Relaxed structures from a DFT study of one Ir atom on free-standing pristine monolayer h-BN, at 4% biaxial tension

They can include metastable forms and reference structures, such as a clean host or a free molecule. Learned potentials proposed many of the starting structures, and made any amorphous part.

A slab (B36IrN36, net moment 3 μB), relaxed in r2SCAN+rVV10:
73
Lattice="15.5963 0 0 -7.7981 13.5068 0 0 0 14" pbc="T T F"
N 1.305 0.772 6.026
N 3.901 0.755 6.041
N 6.498 0.752 6.038
N 9.096 0.752 6.039
N 11.693 0.754 6.043
N 14.289 0.772 6.03
B -0.001 1.516 6.025
B 2.604 1.513 6.032
B 5.199 1.504 6.038
B 7.797 1.503 6.038
B 10.395 1.504 6.039
B 12.991 1.513 6.034
N -0.001 3.011 6.024
N 2.601 3.01 6.029
N 5.198 3.004 6.034
N 7.797 3.003 6.036
N 10.396 3.004 6.035
N 12.993 3.01 6.03
B -1.302 3.759 6.027
B 1.3 3.759 6.027
B 3.9 3.756 6.031
B 6.498 3.754 6.034
B 9.096 3.754 6.035
B 11.694 3.756 6.032
N -1.301 5.257 6.029
N 1.298 5.257 6.029
N 3.897 5.254 6.031
N 6.497 5.252 6.033
N 9.097 5.252 6.034
N 11.697 5.254 6.031
B -2.6 6.005 6.03
B -0.001 6.006 6.029
B 2.598 6.005 6.03
B 5.196 6.002 6.031
B 7.797 6.003 6.035
B 10.398 6.002 6.032
N -2.598 7.504 6.031
N -0.001 7.506 6.031
N 2.596 7.504 6.031
N 5.192 7.498 6.029
N 7.797 7.499 6.037
N 10.402 7.498 6.031
B 6.491 8.247 6.033
B 9.102 8.247 6.035
B -3.898 8.252 6.032
B -1.3 8.255 6.032
B 1.298 8.255 6.032
B 3.895 8.252 6.03
N 6.481 9.737 6.039
N 9.112 9.737 6.043
N -3.895 9.753 6.033
N -1.3 9.756 6.034
N 1.297 9.756 6.034
N 3.892 9.753 6.031
B -5.196 10.496 6.041
B -2.598 10.506 6.036
B -0.001 10.507 6.035
B 2.595 10.506 6.035
B 5.193 10.496 6.039
N -2.597 12.008 6.04
N -0.001 12.008 6.037
N 2.594 12.007 6.04
N 7.798 12.017 5.993
B -3.892 12.759 6.046
B -1.299 12.759 6.038
B 1.297 12.759 6.038
B 3.89 12.759 6.047
N -5.189 12.007 6.052
N 5.187 12.006 6.052
B -6.469 12.786 6.086
B 6.468 12.785 6.092
B 7.797 10.472 6.156
Ir 7.788 11.862 8.007

A slab (B36IrN36, net moment 1 μB), relaxed in r2SCAN+rVV10:
73
Lattice="15.5963 0 0 -7.7981 13.5068 0 0 0 14" pbc="T T F"
N 1.311 0.758 6.046
N 14.283 0.757 6.047
N 7.797 11.992 6.048
N 3.904 0.752 6.11
N 6.499 0.751 6.114
N 9.094 0.751 6.114
N 11.69 0.752 6.111
B -0.001 1.523 6.128
B 2.619 1.513 6.1
B 5.203 1.502 6.114
B 7.797 1.502 6.115
B 10.391 1.502 6.114
B 12.974 1.513 6.102
N -0.001 3.02 6.112
N 2.602 3.006 6.11
N 5.199 3.003 6.113
N 7.797 3.002 6.114
N 10.394 3.003 6.114
N 12.991 3.006 6.111
B -1.301 3.76 6.114
B 1.298 3.76 6.113
B 3.902 3.756 6.114
B 6.498 3.753 6.114
B 9.095 3.753 6.115
B 11.692 3.756 6.114
N -1.302 5.257 6.114
N 1.3 5.257 6.113
N 3.899 5.254 6.114
N 6.498 5.252 6.114
N 9.096 5.253 6.115
N 11.694 5.254 6.115
B -2.602 6.005 6.115
B -0.001 6.006 6.115
B 2.599 6.005 6.114
B 5.198 6.003 6.115
B 7.797 6.002 6.115
B 10.395 6.003 6.115
N -2.6 7.504 6.115
N -0.001 7.505 6.114
N 2.598 7.504 6.114
N 5.197 7.502 6.114
N 7.797 7.501 6.114
N 10.397 7.502 6.115
B 6.496 8.249 6.114
B 9.098 8.249 6.114
B -3.899 8.252 6.115
B -1.301 8.254 6.115
B 1.298 8.254 6.115
B 3.896 8.252 6.115
N 6.495 9.749 6.111
N 9.098 9.749 6.111
N -3.897 9.752 6.114
N -1.3 9.754 6.114
N 1.297 9.754 6.114
N 3.895 9.752 6.114
B -5.193 10.501 6.114
B -2.598 10.504 6.115
B -0.001 10.505 6.115
B 2.595 10.504 6.115
B 5.19 10.501 6.114
B 7.797 10.481 6.102
N -5.184 11.997 6.111
N -2.596 12.005 6.113
N -0.001 12.006 6.114
N 2.594 12.005 6.114
N 5.182 11.997 6.112
B -6.481 12.746 6.128
B 6.478 12.746 6.128
B -3.894 12.752 6.113
B -1.299 12.756 6.114
B 1.296 12.756 6.115
B 3.891 12.752 6.114
Ir 0.001 0.002 7.954

A slab (B36IrN36, net moment 1 μB), relaxed in r2SCAN+rVV10:
73
Lattice="15.5963 0 0 -7.7981 13.5068 0 0 0 14" pbc="T T F"
N 1.338 0.754 6.029
N 3.924 0.758 6.03
N 6.516 0.759 6.032
N 9.107 0.759 6.031
N 11.69 0.756 6.043
N 14.322 0.753 5.994
B 2.629 1.509 6.035
B 5.22 1.51 6.033
B 7.813 1.51 6.032
B 10.404 1.51 6.036
N 2.621 3.012 6.044
N 5.217 3.011 6.036
N 7.813 3.011 6.034
N 10.41 3.014 6.037
N 13.005 3.035 6.039
B -1.29 3.771 6.041
B 1.322 3.767 6.049
B 3.919 3.762 6.04
B 6.516 3.761 6.035
B 9.114 3.762 6.035
B 11.71 3.771 6.034
N -1.282 5.268 6.033
N 1.319 5.265 6.041
N 3.917 5.262 6.04
N 6.516 5.262 6.037
N 9.114 5.264 6.033
N 11.711 5.271 6.029
B -2.584 6.017 6.031
B 0.018 6.015 6.036
B 2.619 6.013 6.039
B 5.217 6.012 6.038
B 7.816 6.012 6.035
B 10.413 6.015 6.031
N -2.581 7.516 6.031
N 0.018 7.515 6.035
N 2.617 7.513 6.038
N 5.216 7.512 6.039
N 7.816 7.512 6.035
N 10.416 7.514 6.031
B -3.881 8.263 6.03
B -1.282 8.264 6.032
B 1.317 8.264 6.036
B 3.917 8.261 6.039
B 6.517 8.261 6.038
B 9.117 8.26 6.031
N -3.879 9.763 6.029
N -1.281 9.764 6.032
N 1.317 9.763 6.035
N 3.915 9.761 6.041
N 6.517 9.76 6.041
N 9.12 9.759 6.029
B -5.177 10.511 6.026
B -2.58 10.514 6.03
B 0.017 10.514 6.033
B 2.615 10.513 6.037
B 5.214 10.507 6.047
B 7.823 10.504 6.032
N -5.174 12.011 6.023
N -2.579 12.014 6.029
N 0.016 12.014 6.032
N 2.612 12.013 6.034
N 7.83 12 6.025
B -6.469 12.759 6.024
B -3.876 12.764 6.027
B -1.282 12.765 6.031
B 1.313 12.766 6.032
B 3.905 12.768 6.042
B 0.056 1.521 6.094
N 0.021 3.021 6.055
N 5.211 12.007 6.054
B 6.526 12.725 6.084
B 12.985 1.528 6.158
Ir 14.197 0.854 8.006

A slab (B36IrN36, net moment 1 μB), relaxed in r2SCAN+rVV10:
73
Lattice="15.5963 0 0 -7.7981 13.5068 0 0 0 14" pbc="T T F"
N 1.289 0.734 5.999
N 14.263 0.745 6.05
N 6.496 0.752 6.04
N 9.088 0.752 6.038
N 11.679 0.751 6.038
B 5.199 1.503 6.048
B 7.791 1.503 6.039
B 10.384 1.503 6.039
B 12.976 1.5 6.047
N 2.598 3.028 6.03
N 5.194 3.007 6.043
N 7.79 3.004 6.039
N 10.387 3.003 6.041
B 1.295 3.767 6.034
B 3.893 3.764 6.032
B 6.489 3.754 6.039
B 9.088 3.753 6.039
B 11.687 3.753 6.045
N -1.311 5.26 6.04
N 1.29 5.265 6.026
N 3.892 5.264 6.027
N 6.49 5.256 6.035
N 9.088 5.254 6.038
N 11.687 5.255 6.042
B -2.61 6.006 6.039
B -0.01 6.01 6.033
B 2.592 6.011 6.026
B 5.19 6.008 6.03
B 7.788 6.003 6.035
B 10.387 6.003 6.039
N -2.61 7.506 6.037
N -0.011 7.51 6.033
N 2.589 7.51 6.029
N 5.189 7.507 6.03
N 7.788 7.504 6.033
N 10.388 7.504 6.037
B -3.909 8.253 6.037
B -1.31 8.257 6.036
B 1.289 8.259 6.031
B 3.889 8.257 6.029
B 6.487 8.253 6.03
B 9.088 8.251 6.034
N -3.907 9.753 6.038
N -1.31 9.757 6.036
N 1.289 9.758 6.033
N 3.887 9.757 6.03
N 6.485 9.751 6.028
N 9.087 9.751 6.033
B -5.206 10.496 6.039
B -2.608 10.506 6.038
B -0.01 10.508 6.036
B 2.588 10.507 6.032
B 5.185 10.504 6.028
B 7.782 10.495 6.026
N -5.205 11.997 6.041
N -2.606 12.006 6.041
N -0.009 12.007 6.038
N 2.587 12.007 6.035
N 5.183 12.004 6.029
N 7.779 11.992 6.018
B -6.513 12.709 6.044
B -3.899 12.762 6.048
B -1.306 12.759 6.04
B 1.289 12.759 6.037
B 3.884 12.758 6.034
B 6.476 12.756 6.032
N 3.912 0.749 6.062
B -0.044 1.51 6.145
N -0.012 3.02 6.057
N 12.984 3.005 6.053
B -1.312 3.761 6.052
B 2.618 1.52 6.16
Ir 1.293 1.009 8.001

A slab (B36IrN36, net moment 3 μB), relaxed in r2SCAN+rVV10:
73
Lattice="15.5963 0 0 -7.7981 13.5068 0 0 0 14" pbc="T T F"
N 1.53 0.756 6.226
N 4.017 0.753 6.226
N 6.524 0.755 6.242
N 9.03 0.755 6.242
B 2.772 1.527 6.244
B 5.268 1.521 6.246
B 7.782 1.522 6.25
N -5.01 11.969 6.203
N -2.524 11.981 6.238
N -0.018 11.983 6.244
B -6.249 12.711 6.24
B -3.77 12.744 6.216
B -1.271 12.75 6.24
B 1.228 12.755 6.247
B 10.291 1.521 6.312
N 2.676 3.019 6.282
N 5.242 3.027 6.27
N 7.797 3.028 6.274
N 10.358 3.024 6.327
B 1.356 3.749 6.321
B 3.955 3.782 6.286
B 6.521 3.786 6.285
B 9.087 3.782 6.301
N 1.331 5.237 6.322
N 11.701 5.248 6.336
N 3.935 5.277 6.308
N 6.518 5.289 6.312
N 9.101 5.28 6.312
B -2.583 5.966 6.347
B 0.017 5.961 6.338
B 2.627 6.001 6.315
B 5.227 6.039 6.325
B 7.812 6.04 6.321
B 10.41 6.005 6.317
N -2.569 7.464 6.315
N 0.015 7.462 6.314
N 2.611 7.494 6.318
N 7.818 7.542 6.344
N 10.43 7.496 6.309
B -3.858 8.221 6.298
B -1.277 8.213 6.303
B 1.305 8.223 6.309
B 3.902 8.256 6.343
B 9.14 8.255 6.32
N -3.833 9.716 6.269
N -1.273 9.715 6.275
N 1.288 9.721 6.293
N 9.172 9.74 6.309
B -5.104 10.473 6.259
B -2.548 10.473 6.258
B 0.001 10.477 6.269
B 2.557 10.485 6.324
N 2.479 11.985 6.292
N 0.057 2.974 6.404
B 11.673 3.758 6.384
N -1.283 5.2 6.377
N 5.219 7.54 6.357
B 6.518 8.31 6.388
N 3.874 9.747 6.375
B 7.894 10.521 6.413
N 8.125 11.968 6.416
N 11.511 0.759 6.453
B 0.308 1.532 6.542
N 12.949 2.998 6.536
B -1.305 3.696 6.465
N 6.514 9.826 6.472
B 5.144 10.515 6.542
B 3.684 12.76 6.495
N 4.903 11.974 6.798
B 12.707 1.555 6.897
B 5.697 12.914 7.474
Ir 7.535 13.43 7.596
N 13.485 0.773 7.797

A slab (B36IrN36, net moment 3 μB), relaxed in r2SCAN+rVV10:
73
Lattice="15.5963 0 0 -7.7981 13.5068 0 0 0 14" pbc="T T F"
N 3.974 0.742 6.197
N 11.59 0.737 6.166
N 6.511 0.751 6.161
N 9.061 0.752 6.161
B 5.24 1.508 6.18
B 7.787 1.509 6.168
B 10.337 1.505 6.17
N 5.203 3.008 6.211
N 7.785 3.01 6.181
N 10.368 3.013 6.201
B 6.492 3.764 6.195
B 9.078 3.764 6.19
B 11.663 3.772 6.24
N 1.306 5.312 6.202
N 3.894 5.262 6.218
N 6.488 5.26 6.199
N 9.079 5.262 6.193
N 11.671 5.273 6.197
N -1.343 5.351 6.153
B 2.6 6.032 6.19
B 5.19 6.01 6.2
B 7.783 6.01 6.195
B 10.375 6.013 6.187
B -2.636 6.053 6.16
B -0.011 6.053 6.172
N -2.621 7.534 6.153
N -0.01 7.536 6.155
N 2.593 7.522 6.17
N 5.188 7.508 6.188
N 7.785 7.506 6.195
N 10.382 7.509 6.176
B -3.914 8.259 6.162
B -1.312 8.272 6.151
B 1.292 8.27 6.16
B 3.888 8.258 6.177
B 6.487 8.256 6.196
B 9.083 8.252 6.189
N -3.896 9.743 6.156
N 3.877 9.746 6.171
N 9.093 9.746 6.202
N -1.306 9.762 6.15
N 1.285 9.761 6.157
N 6.486 9.751 6.21
B -5.187 10.466 6.172
B -2.599 10.498 6.153
B -0.009 10.509 6.153
B 2.58 10.501 6.162
B 5.17 10.485 6.188
B 7.789 10.499 6.25
N -5.156 11.945 6.19
N -2.586 11.997 6.157
N -0.011 12.005 6.153
N 2.564 11.995 6.159
N 5.147 11.963 6.199
B -3.864 12.735 6.185
B 3.85 12.738 6.175
B -1.294 12.757 6.156
B 1.277 12.756 6.156
B 12.871 1.45 6.281
N 12.966 3.022 6.304
B 3.899 3.761 6.264
B -1.332 3.892 6.294
B 2.734 1.493 6.39
N 2.608 3 6.378
B 1.292 3.83 6.395
N 7.803 11.996 6.353
B -6.43 12.644 6.376
B 6.424 12.726 6.357
N 14.034 0.64 6.489
N -0.044 3.3 6.558
N 1.585 0.585 6.676
B 0.708 1.108 7.561
Ir -0.809 1.988 7.85

A slab (B36IrN36, net moment 3 μB), relaxed in r2SCAN+rVV10:
73
Lattice="15.5963 0 0 -7.7981 13.5068 0 0 0 14" pbc="T T F"
N 11.445 0.616 6.297
B 12.663 1.345 6.29
B 3.775 12.668 6.343
N 13.94 0.628 6.373
N 6.466 0.736 6.428
N 8.982 0.71 6.384
B 7.737 1.489 6.41
B 10.244 1.451 6.356
N 12.742 2.776 6.415
N 7.757 2.991 6.418
N 10.293 2.96 6.391
B 9.051 3.734 6.416
B 6.498 3.76 6.441
N 9.094 5.24 6.446
N 6.513 5.259 6.442
B 5.232 6.021 6.446
B 7.811 6 6.442
N 5.217 7.516 6.423
N 7.805 7.5 6.443
N 0.028 7.58 6.447
N 2.632 7.556 6.411
B -1.308 8.27 6.45
B 1.321 8.295 6.412
B 3.919 8.272 6.407
B 6.51 8.255 6.429
N -3.906 9.731 6.437
N 3.879 9.745 6.394
N -1.324 9.753 6.425
N 1.275 9.76 6.398
N 6.492 9.75 6.425
B -5.197 10.462 6.446
B -2.62 10.49 6.433
B -0.032 10.496 6.409
B 2.562 10.479 6.388
B 5.167 10.475 6.396
N 2.507 11.945 6.374
N 5.114 11.941 6.369
N -2.62 11.989 6.44
N -0.056 11.983 6.405
B -1.334 12.743 6.424
B 1.223 12.722 6.385
B 6.386 12.712 6.427
N 3.947 0.748 6.513
B 5.217 1.508 6.466
N 5.212 3.01 6.473
B 11.625 3.667 6.466
B 3.949 3.783 6.55
N 11.706 5.217 6.531
N 3.944 5.285 6.488
B 10.407 5.973 6.479
B 2.673 6.084 6.479
N -2.607 7.509 6.473
N 10.399 7.484 6.464
B -3.908 8.237 6.453
B 9.099 8.238 6.452
N 9.092 9.742 6.453
B 7.785 10.499 6.458
N -5.18 11.953 6.475
N 7.78 12.009 6.506
B -3.892 12.737 6.48
N 1.404 5.389 6.607
B -2.607 6.021 6.578
B 0.083 6.142 6.603
B -6.457 12.661 6.591
B 2.726 1.518 6.704
N 2.67 3.036 6.741
N -1.231 5.449 6.77
N 1.531 0.625 6.871
B 1.498 3.954 6.995
B -0.882 4.202 7.3
Ir -1.095 2.208 7.437
B 0.483 1.211 7.481
N 0.303 3.633 7.71

A slab (B36IrN36, net moment 3 μB), relaxed in r2SCAN+rVV10:
73
Lattice="15.5963 0 0 -7.7981 13.5068 0 0 0 14" pbc="T T F"
N 13.738 0.48 6.283
Ir -0.987 2.33 6.356
N 12.574 2.673 6.477
B 12.539 1.22 6.652
B 6.306 12.735 6.902
B 11.606 3.619 6.991
N 11.732 5.182 7.197
N 7.747 12.081 7.166
N 11.424 0.589 7.253
B 10.237 1.43 7.329
N 10.297 2.94 7.26
B 9.07 3.732 7.33
N 9.117 5.243 7.305
B -2.589 5.983 7.332
B 7.838 6.018 7.338
B 10.428 5.967 7.271
N 7.824 7.522 7.324
N 10.412 7.489 7.308
B -3.904 8.243 7.334
B 6.528 8.287 7.334
B 9.109 8.266 7.312
N 6.495 9.781 7.297
N 9.088 9.782 7.303
B -5.216 10.514 7.335
B 5.16 10.491 7.331
B 7.776 10.56 7.255
N 5.081 11.943 7.256
B 3.75 12.645 7.323
N 6.472 0.735 7.433
N 8.978 0.698 7.431
B 5.232 1.515 7.446
B 7.744 1.485 7.423
N 5.269 3.023 7.443
N 7.785 2.992 7.398
B 6.541 3.772 7.407
B -0.881 3.989 7.361
N 3.991 5.309 7.447
N 6.548 5.276 7.383
B 5.271 6.048 7.402
N -2.598 7.485 7.361
N 5.241 7.539 7.382
N 2.647 7.556 7.436
B -1.307 8.25 7.41
B 1.322 8.277 7.439
B 3.933 8.282 7.407
N -3.917 9.749 7.353
N -1.332 9.738 7.411
N 1.266 9.74 7.433
N 3.876 9.747 7.402
B -2.63 10.492 7.393
B -0.042 10.481 7.429
B 2.551 10.465 7.425
N 2.486 11.927 7.43
N -5.22 12.024 7.375
N -2.634 11.994 7.417
N -0.069 11.97 7.438
B -1.344 12.738 7.431
B 1.21 12.707 7.437
B -6.52 12.781 7.359
B -3.91 12.759 7.425
N 3.953 0.763 7.47
B 0.399 1.736 7.539
N 2.775 3.068 7.545
B 4.033 3.809 7.475
N -1.206 5.355 7.506
N 1.44 5.375 7.509
B 0.097 6.097 7.507
B 2.712 6.094 7.461
N 0.031 7.546 7.45
N 1.442 0.785 7.617
B 2.732 1.544 7.562
B 1.596 3.927 7.56
N 0.36 3.221 7.717

A slab (B36IrN36, net moment 3 μB), relaxed in r2SCAN+rVV10:
73
Lattice="15.5963 0 0 -7.7981 13.5068 0 0 0 14" pbc="T T F"
Ir 1.073 0.613 5.999
B -6.516 12.719 7.838
N 14.266 0.741 7.941
B -0.04 1.523 7.861
B 12.974 1.496 7.947
N 12.979 3 7.947
N -5.2 11.985 7.939
N 3.894 0.749 7.956
N 6.487 0.748 7.96
N 9.081 0.747 7.962
N 11.676 0.746 7.959
N 1.298 0.757 8.001
B 2.623 1.527 7.953
B 5.193 1.501 7.96
B 7.785 1.499 7.962
B 10.38 1.498 7.96
N -0.021 3.023 7.953
N 2.592 3.015 7.984
N 5.187 3.002 7.966
N 7.784 2.999 7.962
N 10.381 2.998 7.958
B 9.083 3.75 7.961
B 11.681 3.749 7.955
B -1.32 3.759 7.954
B 1.28 3.762 7.97
B 3.891 3.76 7.974
B 6.486 3.751 7.965
N 9.082 5.249 7.962
N -1.318 5.257 7.963
N 1.284 5.257 7.972
N 3.886 5.256 7.973
N 6.484 5.251 7.967
N 11.681 5.25 7.959
B -2.617 6.003 7.962
B -0.018 6.005 7.967
B 2.584 6.005 7.973
B 5.185 6.003 7.97
B 7.784 6 7.965
B 10.382 6 7.961
N -2.615 7.501 7.963
N -0.016 7.503 7.966
N 2.582 7.502 7.971
N 5.182 7.5 7.971
N 7.782 7.499 7.966
N 10.382 7.499 7.962
B -3.914 8.248 7.962
B 6.481 8.248 7.971
B 9.082 8.25 7.963
B -1.316 8.252 7.964
B 1.283 8.252 7.968
B 3.882 8.251 7.971
N -3.911 9.745 7.961
N 3.879 9.749 7.971
N 6.476 9.744 7.975
N 9.081 9.746 7.959
N -1.315 9.751 7.963
N 1.282 9.752 7.967
B -5.21 10.493 7.953
B -2.614 10.499 7.961
B -0.017 10.502 7.965
B 2.581 10.501 7.969
B 5.179 10.497 7.974
B 7.775 10.493 7.971
N -2.612 12.001 7.96
N -0.016 12.003 7.963
N 2.58 12.002 7.966
N 5.175 11.997 7.974
N 7.765 11.983 7.972
B -3.913 12.742 7.952
B 6.474 12.741 7.966
B -1.314 12.752 7.961
B 1.283 12.753 7.964
B 3.879 12.751 7.966

A slab (B36IrN36, net moment 3 μB), relaxed in r2SCAN+rVV10:
73
Lattice="15.5963 0 0 -7.7981 13.5068 0 0 0 14" pbc="T T F"
N 1.294 0.799 6.03
N 3.889 0.777 6.041
N 6.486 0.775 6.038
N 9.083 0.774 6.04
B -0.009 1.538 6.034
B 2.589 1.535 6.031
B 5.185 1.525 6.037
B 7.784 1.524 6.038
B 10.383 1.524 6.044
N -0.014 3.035 6.025
N 2.588 3.035 6.026
N 5.186 3.027 6.033
N 7.784 3.025 6.037
N 10.383 3.026 6.041
N 12.981 3.031 6.04
B -1.314 3.781 6.032
B 1.288 3.782 6.025
B 3.886 3.779 6.029
B 6.484 3.774 6.034
B 9.083 3.774 6.038
B 11.682 3.777 6.039
N -1.315 5.28 6.032
N 1.285 5.281 6.028
N 3.885 5.278 6.029
N 6.484 5.275 6.032
N 9.084 5.275 6.036
N 11.683 5.277 6.037
B -2.614 6.028 6.035
B -0.015 6.029 6.03
B 2.585 6.028 6.028
B 5.183 6.024 6.029
B 7.783 6.022 6.033
B 10.384 6.024 6.036
N -2.614 7.528 6.035
N -0.015 7.529 6.032
N 2.583 7.528 6.029
N 5.181 7.522 6.026
N 7.783 7.522 6.032
N 10.385 7.524 6.037
B -3.912 8.277 6.036
B -1.314 8.279 6.034
B 1.284 8.278 6.031
B 3.881 8.275 6.027
B 6.478 8.266 6.024
B 9.086 8.267 6.037
N -3.91 9.777 6.038
N -1.313 9.778 6.036
N 1.283 9.778 6.033
N 3.879 9.775 6.028
N 6.475 9.763 6.016
N 9.087 9.768 6.039
B -5.203 10.533 6.046
B -2.61 10.53 6.038
B -0.015 10.529 6.035
B 2.58 10.528 6.033
B 5.172 10.526 6.03
B 7.779 10.48 6.044
N -2.606 12.029 6.038
N -0.014 12.029 6.037
N 2.577 12.028 6.037
N 5.161 12.022 6.048
N 7.782 12.012 5.998
B -3.904 12.781 6.046
B -1.311 12.781 6.037
B 1.282 12.78 6.038
B 3.874 12.778 6.046
N 11.68 0.775 6.052
N 14.281 0.791 6.057
B 12.98 1.532 6.052
N -5.19 12.026 6.06
B 6.451 12.788 6.142
B -6.484 12.798 6.16
Ir 7.797 12.273 8.002

A slab (B36IrN36, net moment 3 μB), relaxed in r2SCAN+rVV10:
73
Lattice="15.5963 0 0 -7.7981 13.5068 0 0 0 14" pbc="T T F"
N 1.305 0.714 6.05
N 3.892 0.728 6.029
N 6.486 0.729 6.029
N 9.08 0.728 6.028
N 11.674 0.726 6.024
B 2.594 1.471 6.031
B 5.189 1.479 6.027
B 7.784 1.48 6.028
B 10.377 1.48 6.024
B 12.969 1.479 6.032
N 0.003 2.991 6
N 2.603 2.982 6.017
N 5.191 2.981 6.027
N 7.783 2.981 6.029
N 10.374 2.98 6.025
N 12.957 2.977 6.028
B 3.899 3.733 6.025
B 6.488 3.733 6.029
B 9.081 3.732 6.029
B 11.673 3.73 6.03
B 1.331 3.753 6.041
N 1.294 5.242 6.039
N 3.89 5.235 6.032
N 6.486 5.234 6.032
N 9.082 5.233 6.034
N 11.678 5.235 6.042
B -2.618 5.992 6.048
B -0.022 5.991 6.047
B 2.594 5.992 6.037
B 5.19 5.986 6.033
B 7.786 5.984 6.034
B 10.383 5.984 6.038
N -2.616 7.491 6.04
N -0.014 7.488 6.039
N 2.588 7.488 6.037
N 5.187 7.485 6.036
N 7.785 7.485 6.037
N 10.383 7.485 6.038
B -3.915 8.236 6.038
B -1.316 8.237 6.039
B 1.286 8.236 6.037
B 3.888 8.237 6.036
B 6.486 8.235 6.038
B 9.084 8.235 6.038
N -3.912 9.735 6.037
N -1.313 9.736 6.037
N 1.286 9.735 6.035
N 3.885 9.735 6.036
N 6.485 9.735 6.041
N 9.085 9.734 6.04
B -5.211 10.483 6.038
B -2.613 10.485 6.036
B -0.014 10.485 6.034
B 2.585 10.485 6.034
B 5.184 10.484 6.038
B 7.785 10.485 6.044
N -5.207 11.98 6.037
N -2.611 11.984 6.034
N -0.014 11.985 6.032
N 2.583 11.984 6.032
N 5.181 11.982 6.039
B -6.505 12.728 6.046
B -3.909 12.732 6.033
B -1.313 12.735 6.031
B 1.284 12.735 6.03
B 3.881 12.734 6.031
N 14.269 0.721 6.056
B -0.003 1.448 6.147
N -1.322 5.254 6.063
N 7.785 11.983 6.052
B 6.48 12.731 6.051
B -1.343 3.748 6.161
Ir -0.246 2.844 8

A slab (B36IrN36, net moment 3 μB), relaxed in r2SCAN+rVV10:
73
Lattice="15.5963 0 0 -7.7981 13.5068 0 0 0 14" pbc="T T F"
Ir 14.292 1.021 5.999
B 0.029 1.525 7.842
N 1.322 0.754 7.938
B 12.963 1.514 7.855
N 10.395 3.009 7.948
N 12.995 3.025 7.942
B 11.695 3.765 7.948
N 11.673 0.749 7.953
N 14.296 0.738 8.001
N 3.906 0.756 7.961
N 6.498 0.756 7.964
N 9.09 0.755 7.964
B 2.609 1.508 7.953
B 5.201 1.508 7.963
B 7.795 1.507 7.963
B 10.386 1.505 7.954
N 0.009 3.033 7.974
N 2.604 3.011 7.96
N 5.201 3.008 7.963
N 7.797 3.008 7.96
B -1.294 3.772 7.968
B 1.303 3.768 7.972
B 3.9 3.759 7.964
B 6.499 3.758 7.962
B 9.098 3.758 7.956
N -1.299 5.27 7.976
N 1.303 5.269 7.976
N 3.9 5.261 7.968
N 6.499 5.259 7.964
N 9.097 5.26 7.959
N 11.696 5.265 7.96
B -2.6 6.015 7.968
B 0.002 6.016 7.976
B 2.601 6.013 7.973
B 5.199 6.008 7.967
B 7.798 6.008 7.963
B 10.397 6.011 7.962
N -2.6 7.514 7.968
N 0 7.515 7.973
N 2.599 7.512 7.973
N 5.199 7.509 7.969
N 7.798 7.508 7.965
N 10.397 7.511 7.964
B -3.899 8.262 7.966
B -1.3 8.263 7.971
B 1.299 8.262 7.973
B 3.898 8.257 7.972
B 6.498 8.256 7.968
B 9.098 8.258 7.964
N -3.899 9.762 7.965
N -1.301 9.763 7.969
N 1.298 9.762 7.972
N 3.895 9.756 7.975
N 6.498 9.756 7.97
N 9.099 9.757 7.964
B -5.197 10.511 7.964
B -2.599 10.513 7.966
B -0.002 10.512 7.97
B 2.596 10.509 7.975
B 5.193 10.5 7.977
B 7.801 10.501 7.964
N -5.196 12.011 7.961
N -2.599 12.012 7.964
N -0.003 12.012 7.968
N 2.593 12.009 7.974
N 5.19 11.997 7.986
N 7.802 12.002 7.961
B 6.494 12.713 7.959
B -6.488 12.767 7.953
B -3.895 12.764 7.962
B -1.301 12.763 7.965
B 1.294 12.762 7.968
B 3.886 12.761 7.971
